Relaxed structures from a DFT study of CO adsorbed on bare Cu2O(111)

They can include metastable forms and reference structures, such as a clean host or a free molecule. Learned potentials proposed many of the starting structures, and made any amorphous part.

A slab (CCu64O33), relaxed in r2SCAN+rVV10 with the first 48 atoms held:
98
Lattice="11.9648 0 0 -5.9824 10.3618 0 0 0 26" pbc="T T F"
O 3.5 1.739 5
O 9.482 1.739 5
O 0.509 6.92 5
O 6.491 6.92 5
Cu -1.04 2.603 5.627
Cu 4.942 2.603 5.627
Cu -4.031 7.784 5.627
Cu 1.951 7.784 5.627
Cu 3.378 0.077 5.687
Cu 9.361 0.077 5.687
Cu 2.124 2.662 5.716
Cu 8.107 2.662 5.716
Cu 0.387 5.258 5.687
Cu 6.369 5.258 5.687
Cu -0.867 7.843 5.716
Cu 5.116 7.843 5.716
O 0.505 3.472 6.111
O 6.487 3.472 6.111
O -2.486 8.653 6.111
O 3.496 8.653 6.111
Cu -2.011 4.684 6.224
Cu 3.971 4.684 6.224
Cu -5.002 9.865 6.224
Cu 0.98 9.865 6.224
O -0.15 0.395 7.472
O 5.833 0.395 7.472
O -3.141 5.576 7.472
O 2.841 5.576 7.472
Cu 0.05 3.676 7.914
Cu 6.032 3.676 7.914
Cu -2.941 8.857 7.914
Cu 3.041 8.857 7.914
Cu 1.334 1.229 8.211
Cu 4.325 1.218 8.158
Cu 7.316 1.229 8.211
Cu 10.307 1.218 8.158
Cu -1.658 6.41 8.211
Cu 1.334 6.399 8.158
Cu 4.325 6.41 8.211
Cu 7.316 6.399 8.158
Cu 2.772 3.872 8.253
Cu 8.754 3.872 8.253
Cu -0.219 9.053 8.253
Cu 5.763 9.053 8.253
O 2.842 2.11 8.836
O 8.824 2.11 8.836
O -0.149 7.291 8.836
O 5.833 7.291 8.836
O -0.244 3.735 9.744
O 5.727 3.817 9.737
O -3.245 8.997 9.737
O 2.728 8.973 9.734
Cu -1.729 4.693 10.294
Cu 1.274 4.672 10.274
Cu 1.244 9.934 10.298
Cu -0.246 2.015 10.44
Cu 5.74 2.098 10.433
Cu 4.248 4.683 10.447
Cu 7.225 4.712 10.377
Cu -3.202 7.277 10.436
Cu 2.747 7.255 10.433
Cu 4.239 9.782 10.439
Cu -1.758 9.902 10.371
Cu -4.737 9.829 10.462
Cu 8.709 1.844 10.668
Cu 2.753 1.957 10.664
Cu -0.25 6.964 10.662
Cu 5.799 7.183 10.662
O 8.753 5.539 11.046
O 5.72 0.371 11.078
O 2.73 5.529 11.088
O 11.694 0.299 11.161
Cu -0.039 9.307 12.313
Cu 8.954 4.219 12.381
O 8.544 1.399 12.481
O 2.72 1.794 12.51
O -0.355 6.404 12.454
O 5.811 7.117 12.499
Cu 2.162 4.529 12.594
Cu 5.822 5.287 12.743
Cu 7.157 2.583 12.792
Cu 4.225 2.836 12.77
Cu 4.131 7.798 12.82
Cu -4.547 7.965 12.786
Cu -3.154 10.345 12.821
Cu -1.692 7.61 12.858
Cu 2.441 9.957 12.872
Cu 5.839 10.157 12.941
Cu -0.395 4.644 13.009
Cu 1.144 7.351 12.966
Cu 10.07 2.237 13.065
Cu 1.108 2.439 13.079
O 5.766 3.59 13.331
O -3.018 8.663 13.444
O 2.554 8.288 13.552
O -0.444 3.008 13.79
C 5.744 9.845 14.689
O 5.71 9.62 15.8
